Relaxed surfaces of PbZn11 (I41/amd)

Miller indices refer to the conventional cell with roughly a = 10.6 Å, c = 6.8 Å. A slab's termination, or an adsorbate's site, needn't be the most stable one. Unless it was free, the lattice is the bulk crystal's, which may come from another functional.

A (110) slab (8 Pb and 88 Zn atoms), relaxed in r2SCAN with the first 44 atoms held:
96
Lattice="6.7634 0 0 0 15.0502 0 0 0 29.4702" pbc="T T F"
Zn 5.534 0.592 11.601
Zn 6.302 3.17 11.601
Zn 2.152 8.117 11.601
Zn 2.921 10.695 11.601
Zn 1.23 1.253 12.261
Zn 3.843 2.51 12.261
Zn 4.611 8.778 12.261
Zn 0.461 10.035 12.261
Zn 3.382 0 12.854
Zn 1.691 3.763 12.854
Zn 0 7.525 12.854
Zn 5.073 11.288 12.854
Zn 6.302 5.016 13.446
Zn 2.152 6.272 13.446
Zn 2.921 12.541 13.446
Zn 5.534 13.797 13.446
Zn 3.843 4.355 14.107
Zn 4.611 6.933 14.107
Zn 0.461 11.88 14.107
Zn 1.23 14.458 14.107
Zn 2.536 1.881 14.735
Pb 5.918 1.881 14.735
Pb 2.536 9.406 14.735
Zn 5.918 9.406 14.735
Zn 1.23 4.355 15.363
Zn 0.461 6.933 15.363
Zn 4.611 11.88 15.363
Zn 3.843 14.458 15.363
Zn 5.534 5.016 16.024
Zn 2.921 6.272 16.024
Zn 2.152 12.541 16.024
Zn 6.302 13.797 16.024
Zn 1.691 0 16.616
Zn 3.382 3.763 16.616
Zn 5.073 7.525 16.616
Zn 0 11.288 16.616
Zn 3.843 1.253 17.209
Zn 1.23 2.51 17.209
Zn 0.461 8.778 17.209
Zn 4.611 10.035 17.209
Zn 6.302 0.592 17.869
Zn 5.534 3.17 17.869
Zn 2.921 8.117 17.869
Zn 2.152 10.695 17.869
Zn 2.536 9.406 7.462
Pb 5.918 9.406 7.58
Zn 3.808 6.958 7.888
Zn 1.265 11.855 7.888
Zn 4.347 4.501 8.234
Zn 0.725 14.312 8.234
Zn 1.934 5.139 8.385
Zn 6.251 6.23 8.396
Zn 5.585 12.582 8.396
Zn 3.138 13.673 8.385
Zn 6.671 3.787 8.981
Zn 1.605 7.543 9.002
Zn 3.468 11.269 9.002
Zn 5.165 15.026 8.981
Zn 0.419 1.343 9.637
Zn 4.654 2.42 9.637
Zn 3.819 8.763 9.797
Zn 1.253 10.05 9.797
Zn 2.898 0.588 10.094
Zn 2.175 3.175 10.094
Zn 6.267 8.046 10.354
Zn 5.569 10.767 10.354
Zn 0.775 5.626 10.983
Zn 4.298 13.187 10.983
Pb 4.008 5.51 11.152
Pb 1.064 13.303 11.152
Pb 0.626 5.778 18.318
Pb 4.446 13.035 18.318
Zn 4.156 5.662 18.487
Zn 0.916 13.151 18.487
Zn 2.188 0.521 19.117
Zn 2.885 3.242 19.117
Zn 5.557 8.113 19.376
Zn 6.279 10.7 19.376
Zn 4.635 1.238 19.673
Zn 0.437 2.524 19.673
Zn 1.272 8.868 19.833
Zn 3.801 9.945 19.833
Zn 0.086 0.018 20.468
Zn 4.987 3.744 20.468
Zn 3.29 7.501 20.489
Zn 1.783 11.312 20.489
Zn 2.869 5.057 21.075
Zn 5.316 6.148 21.085
Zn 6.52 12.665 21.085
Zn 2.203 13.755 21.075
Zn 0.966 6.787 21.236
Zn 4.107 12.026 21.236
Zn 0.426 4.329 21.582
Zn 4.647 14.483 21.582
Pb 2.536 1.881 21.89
Zn 5.918 1.881 22.009

A (110) slab (4 Pb and 44 Zn atoms), relaxed in r2SCAN with the first 20 atoms held:
48
Lattice="6.7634 0 0 3.3817 7.5251 0 0 0 28.842" pbc="T T F"
Zn 5.534 0.592 11.601
Zn 6.302 3.17 11.601
Zn 1.23 1.253 12.261
Zn 3.843 2.51 12.261
Zn 3.382 0 12.854
Zn 1.691 3.763 12.854
Zn 6.302 5.016 13.446
Zn 8.915 6.272 13.446
Zn 3.843 4.355 14.107
Zn 4.611 6.933 14.107
Zn 2.536 1.881 14.735
Pb 5.918 1.881 14.735
Zn 7.993 4.355 15.363
Zn 7.225 6.933 15.363
Zn 5.534 5.016 16.024
Zn 2.921 6.272 16.024
Zn 1.691 0 16.616
Zn 3.382 3.763 16.616
Zn 3.843 1.253 17.209
Zn 1.23 2.51 17.209
Zn 5.918 1.881 7.436
Pb 2.536 1.881 7.551
Zn 4.54 4.388 7.884
Zn 3.915 6.9 7.884
Zn 8.877 5.079 8.357
Zn 6.34 6.209 8.357
Zn 6.779 3.782 8.951
Zn 8.439 7.505 8.951
Zn 7.209 1.242 9.765
Zn 4.627 2.52 9.765
Zn 2.929 0.519 10.318
Zn 2.144 3.243 10.318
Zn 7.609 5.644 10.939
Pb 4.227 5.644 11.039
Zn 6.331 0.601 17.861
Zn 5.505 3.161 17.861
Pb 7.609 5.644 18.222
Zn 4.227 5.644 18.446
Zn 2.206 0.59 19.307
Zn 2.867 3.173 19.307
Zn 4.674 1.341 19.757
Zn 7.162 2.422 19.757
Zn 6.754 0.029 20.473
Zn 5.082 3.734 20.473
Zn 3.042 5.125 21.018
Zn 5.412 6.162 21.018
Zn 7.389 4.431 21.174
Zn 7.828 6.856 21.174

A (210) slab (10 Pb and 110 Zn atoms), relaxed in r2SCAN with the first 34 atoms held:
120
Lattice="6.7634 0 0 0 23.7965 0 0 0 26.3182" pbc="T T F"
Zn 1.23 10.52 11.011
Zn 2.152 22.418 11.011
Zn 6.302 2.148 11.781
Zn 3.843 14.046 11.781
Zn 3.382 9.519 11.969
Zn 0 21.417 11.969
Zn 2.921 4.991 12.158
Zn 0.461 16.889 12.158
Zn 5.534 8.517 12.927
Zn 4.611 20.415 12.927
Zn 2.152 2.545 12.973
Zn 0.461 4.573 12.993
Zn 1.23 14.444 12.973
Zn 2.921 16.471 12.993
Zn 0.845 0 13.159
Pb 4.227 0 13.159
Zn 5.073 5.949 13.159
Zn 2.536 11.898 13.159
Pb 5.918 11.898 13.159
Zn 5.073 17.847 13.159
Zn 2.921 7.325 13.325
Zn 1.23 9.353 13.345
Zn 0.461 19.223 13.325
Zn 2.152 21.251 13.345
Zn 4.611 3.381 13.391
Zn 5.534 15.279 13.391
Zn 0.461 6.907 14.161
Zn 2.921 18.806 14.161
Zn 0 2.38 14.349
Zn 3.382 14.278 14.349
Zn 3.843 9.75 14.537
Zn 6.302 21.648 14.537
Zn 2.152 1.378 15.307
Zn 1.23 13.277 15.307
Zn 3.596 0.77 7.65
Zn 0.447 7.562 7.923
Zn 2.825 19.573 7.957
Zn 2.408 9.312 8.075
Zn 0.82 21.333 8.131
Zn 5.205 20.435 8.237
Zn 5.604 23.026 8.236
Pb 5.5 2.909 8.333
Zn 2.884 6.861 8.251
Zn 4.833 8.432 8.296
Zn 0.025 10.043 8.307
Zn 2.02 2.553 8.427
Zn 4.349 10.919 8.371
Zn 0.373 18.842 8.37
Zn 3.231 22.055 8.361
Zn 1.283 0.023 8.512
Zn 0.939 5.099 8.452
Zn 5.309 5.972 8.527
Zn 1.881 11.771 8.539
Zn 0.865 14.199 8.63
Zn 2.337 17.167 8.642
Zn 4.739 17.944 8.599
Pb 3.893 13.999 8.673
Zn 6.731 16.512 9.301
Zn 3.3 4.694 9.392
Zn 6.232 12.153 9.67
Zn 4.055 0.227 10.174
Zn 5.508 9.686 10.605
Zn 2.104 15.666 10.647
Zn 4.66 21.55 10.571
Zn 6.498 23.544 10.632
Zn 1.235 3.768 10.654
Zn 1.77 1.205 10.782
Zn 4.334 7.172 10.814
Zn 3.761 11.677 10.756
Zn 5.84 19.096 10.846
Zn 3.863 2.656 10.933
Zn 5.569 4.726 10.9
Zn 1.596 13.031 10.905
Zn 6.261 14.526 10.934
Zn 4.598 16.585 10.851
Pb 1.085 7.445 10.959
Pb 2.282 19.336 11.007
Pb 2.282 4.461 15.312
Zn 6.261 9.271 15.384
Zn 1.596 10.765 15.413
Pb 1.085 16.351 15.36
Zn 5.569 19.071 15.418
Zn 3.863 21.141 15.385
Zn 5.84 4.701 15.473
Zn 4.598 7.211 15.467
Zn 4.334 16.624 15.505
Zn 1.77 22.592 15.536
Zn 3.761 12.12 15.562
Zn 6.498 0.252 15.686
Zn 4.66 2.246 15.747
Zn 2.104 8.13 15.671
Zn 5.508 14.11 15.713
Zn 1.235 20.028 15.664
Zn 4.055 23.569 16.144
Zn 6.232 11.643 16.648
Zn 3.3 19.102 16.927
Zn 6.731 7.285 17.017
Pb 3.893 9.798 17.645
Zn 4.739 5.852 17.719
Zn 2.337 6.63 17.676
Zn 0.865 9.598 17.688
Zn 1.881 12.025 17.779
Zn 5.309 17.825 17.792
Zn 1.283 23.773 17.807
Zn 0.373 4.955 17.948
Zn 4.349 12.878 17.947
Zn 0.939 18.697 17.866
Zn 2.02 21.243 17.891
Zn 3.231 1.741 17.957
Zn 0.025 13.754 18.011
Zn 4.833 15.364 18.022
Pb 5.5 20.888 17.985
Zn 5.604 0.77 18.083
Zn 5.205 3.362 18.081
Zn 2.884 16.935 18.068
Zn 0.82 2.463 18.188
Zn 2.408 14.485 18.243
Zn 2.825 4.224 18.361
Zn 0.447 16.235 18.395
Zn 3.596 23.027 18.668

A (310) slab (8 Pb and 88 Zn atoms), relaxed in r2SCAN with the first 46 atoms held:
96
Lattice="6.7634 0 0 3.3817 16.8267 0 0 0 28.7372" pbc="T T F"
Zn 3.382 0 11.431
Zn 5.073 8.413 11.431
Zn 7.225 9.799 11.401
Zn 2.921 7.028 11.462
Zn 1.23 5.017 11.728
Zn 5.534 5.904 12.024
Zn 2.536 2.524 12.272
Pb 5.918 2.524 12.272
Zn 2.921 9.504 12.287
Zn 6.302 12.371 12.258
Zn 8.915 15.971 12.521
Zn 1.23 0.031 12.817
Zn 3.382 5.048 13.114
Zn 3.843 12.076 13.144
Zn 8.454 13.461 13.114
Zn 6.302 14.847 13.083
Zn 5.534 10.065 13.411
Zn 7.993 10.952 13.706
Zn 3.843 0.592 13.941
Zn 4.227 7.572 13.955
Pb 7.609 7.572 13.955
Zn 3.843 14.552 13.97
Zn 1.23 4.192 14.204
Zn 5.534 5.079 14.499
Zn 6.302 0.297 14.827
Zn 1.691 1.683 14.796
Zn 3.843 3.068 14.766
Zn 3.382 10.096 14.796
Zn 7.993 15.113 15.094
Zn 5.534 16 15.389
Zn 2.921 5.64 15.623
Zn 2.536 12.62 15.638
Pb 5.918 12.62 15.638
Zn 6.302 2.773 15.652
Zn 5.534 9.24 15.887
Zn 7.993 10.127 16.182
Zn 2.921 8.116 16.449
Zn 7.225 5.345 16.51
Zn 5.073 6.731 16.479
Zn 3.382 15.144 16.479
Zn 2.152 3.335 16.776
Zn 4.611 4.221 17.072
Zn 0.845 0.841 17.32
Pb 4.227 0.841 17.32
Zn 7.225 7.821 17.335
Zn 3.843 10.688 17.306
Zn 5.943 15.902 7.511
Zn 3.973 14.191 7.641
Zn 4.493 0.779 7.74
Zn 3.529 16.728 7.807
Zn 8.37 15.113 7.948
Zn 2.063 1.484 8.02
Zn 6.426 13.537 8.1
Zn 4.517 11.828 8.513
Zn 8.882 12.702 8.589
Zn 6.312 2.3 8.771
Zn 5.637 9.289 9.036
Pb 2.592 9.016 9.099
Zn 2.121 5.92 9.222
Zn 4.66 6.771 9.332
Zn 1.673 3.422 9.633
Zn 6.358 4.818 9.575
Zn 6.82 11.576 9.572
Zn 3.839 2.051 9.837
Zn 8.92 16.78 10.093
Zn 7.063 7.299 10.28
Zn 1.187 0.896 10.416
Zn 3.894 4.509 10.464
Zn 7.755 14.331 10.578
Pb 4.532 14.57 10.67
Zn 4.622 10.989 10.932
Zn 8.923 11.846 11.06
Zn 8.006 14.385 17.745
Zn 5.478 15.204 17.893
Zn 6.294 10.331 18.095
Zn 3.638 13.235 18.117
Zn 8.4 11.737 18.176
Zn 6.729 3.541 18.426
Zn 4.579 8.247 18.548
Zn 6.093 12.813 18.654
Zn 2.163 9.151 18.82
Zn 5.99 6.023 18.967
Pb 2.304 5.37 19.062
Zn 2.012 2.319 19.417
Zn 4.426 3.18 19.487
Zn 6.337 1.417 19.764
Zn 6.757 8.36 19.914
Zn 4.915 16.696 20.01
Zn 6.862 15.076 20.199
Zn 9.285 15.771 20.214
Zn 3.903 0.768 20.321
Zn 8.811 13.22 20.269
Pb 4.574 10.515 20.534
Zn 7.695 10.687 20.531
Zn 4.499 14.111 20.455
Zn 6.511 12.736 21.26

A (001) slab (8 Pb and 88 Zn atoms), relaxed in r2SCAN with the first 36 atoms held:
96
Lattice="10.6421 0 0 0 10.6421 0 0 0 27.5626" pbc="T T F"
Zn 5.321 0 11.437
Zn 5.321 5.321 11.437
Zn 3.128 1.356 11.898
Zn 7.514 1.356 11.898
Zn 3.128 3.965 11.898
Zn 7.514 3.965 11.898
Pb 0 2.661 12.283
Zn 5.321 7.982 12.283
Zn 1.305 5.788 12.667
Zn 9.337 5.788 12.667
Zn 1.305 10.175 12.667
Zn 9.337 10.175 12.667
Zn 2.661 7.982 13.128
Zn 7.982 7.982 13.128
Zn 4.016 5.788 13.589
Zn 6.626 5.788 13.589
Zn 4.016 10.175 13.589
Zn 6.626 10.175 13.589
Pb 5.321 2.661 13.973
Zn 0 7.982 13.973
Zn 2.193 1.356 14.358
Zn 8.449 1.356 14.358
Zn 2.193 3.965 14.358
Zn 8.449 3.965 14.358
Zn 0 0 14.819
Zn 0 5.321 14.819
Zn 2.193 6.677 15.28
Zn 8.449 6.677 15.28
Zn 2.193 9.286 15.28
Zn 8.449 9.286 15.28
Zn 0 2.661 15.664
Pb 5.321 7.982 15.664
Zn 4.016 0.467 16.049
Zn 6.626 0.467 16.049
Zn 4.016 4.854 16.049
Zn 6.626 4.854 16.049
Zn 0 2.661 7.306
Pb 5.321 2.661 7.657
Zn 2.107 1.308 7.765
Zn 8.535 1.308 7.765
Zn 2.107 4.013 7.765
Zn 8.535 4.013 7.765
Zn 0 7.982 7.829
Zn 0 5.362 7.921
Zn 0 10.602 7.921
Zn 2.194 6.689 8.381
Zn 8.448 6.689 8.381
Zn 2.194 9.274 8.381
Zn 8.448 9.274 8.381
Pb 5.321 7.982 8.98
Zn 4.011 0.354 9.185
Zn 6.631 0.354 9.185
Zn 4.011 4.967 9.185
Zn 6.631 4.967 9.185
Zn 2.768 2.661 9.792
Zn 7.874 2.661 9.792
Zn 1.273 0.504 10.22
Zn 9.369 0.504 10.22
Zn 1.273 4.817 10.22
Zn 9.369 4.817 10.22
Zn 5.321 2.661 10.707
Zn 3.096 6.675 10.946
Zn 7.546 6.675 10.946
Pb 0 7.982 10.913
Zn 3.096 9.288 10.946
Zn 7.546 9.288 10.946
Zn 2.696 2.661 16.539
Zn 7.946 2.661 16.539
Zn 1.306 0.448 16.97
Zn 9.336 0.448 16.97
Zn 1.306 4.873 16.97
Zn 9.336 4.873 16.97
Zn 5.321 2.661 17.469
Zn 3.097 6.714 17.688
Zn 7.545 6.714 17.688
Zn 3.097 9.249 17.688
Zn 7.545 9.249 17.688
Zn 5.321 0.084 18.174
Zn 5.321 5.238 18.174
Pb 0 7.982 18.375
Zn 3.091 1.365 18.746
Zn 7.551 1.365 18.746
Zn 3.091 3.956 18.746
Zn 7.551 3.956 18.746
Pb 0 2.661 18.965
Zn 1.306 5.641 19.61
Zn 9.336 5.641 19.61
Zn 1.306 10.322 19.61
Zn 9.336 10.322 19.61
Zn 2.612 7.982 19.985
Zn 8.03 7.982 19.985
Zn 3.937 5.89 20.16
Zn 6.705 5.89 20.16
Zn 3.937 10.074 20.16
Zn 6.705 10.074 20.16
Zn 5.321 7.982 20.583
